Relaxed crystal structures

YPd3Se4 (Pm-3n), relaxed in r2SCAN:
{"group": "Pm-3n", "cell": {"a": 6.991}, "sites": [["Y", "2a", 0, 0, 0], ["Pd", "6c", 0.25, 0, 0.5], ["Se", "8e", 0.25, 0.25, 0.25]]}

CaPd3Se4 (Pm-3n), relaxed in r2SCAN:
{"group": "Pm-3n", "cell": {"a": 6.994}, "sites": [["Ca", "2a", 0, 0, 0], ["Pd", "6c", 0.25, 0, 0.5], ["Se", "8e", 0.25, 0.25, 0.25]]}

LuPd3Se4 (Pm-3n), relaxed in r2SCAN:
{"group": "Pm-3n", "cell": {"a": 6.963}, "sites": [["Lu", "2a", 0, 0, 0], ["Pd", "6c", 0.25, 0, 0.5], ["Se", "8e", 0.25, 0.25, 0.25]]}

Pd3ThSe4 (Pm-3n), relaxed in r2SCAN:
{"group": "Pm-3n", "cell": {"a": 7.044}, "sites": [["Th", "2a", 0, 0, 0], ["Pd", "6c", 0.25, 0, 0.5], ["Se", "8e", 0.25, 0.25, 0.25]]}

CePd3Se4 (Pm-3n), relaxed in r2SCAN:
{"group": "Pm-3n", "cell": {"a": 7.046}, "sites": [["Ce", "2a", 0, 0, 0], ["Pd", "6c", 0.25, 0, 0.5], ["Se", "8e", 0.25, 0.25, 0.25]]}

LaPt3Se4 (Pm-3n), relaxed in r2SCAN:
{"group": "Pm-3n", "cell": {"a": 7.052}, "sites": [["La", "2a", 0, 0, 0], ["Pt", "6c", 0.25, 0, 0.5], ["Se", "8e", 0.25, 0.25, 0.25]]}

NaPd3Se4 (Pm-3n), relaxed in r2SCAN:
{"group": "Pm-3n", "cell": {"a": 6.956}, "sites": [["Na", "2a", 0, 0, 0], ["Pd", "6c", 0.25, 0, 0.5], ["Se", "8e", 0.25, 0.25, 0.25]]}

Pd3USe4 (Pm-3n), relaxed in r2SCAN:
{"group": "Pm-3n", "cell": {"a": 7.01}, "sites": [["U", "2a", 0, 0, 0], ["Pd", "6c", 0.25, 0, 0.5], ["Se", "8e", 0.25, 0.25, 0.25]]}

EuPd3Se4 (Pm-3n), relaxed in r2SCAN:
{"group": "Pm-3n", "cell": {"a": 7.034}, "sites": [["Eu", "2a", 0, 0, 0], ["Pd", "6c", 0.25, 0, 0.5], ["Se", "8e", 0.25, 0.25, 0.25]]}
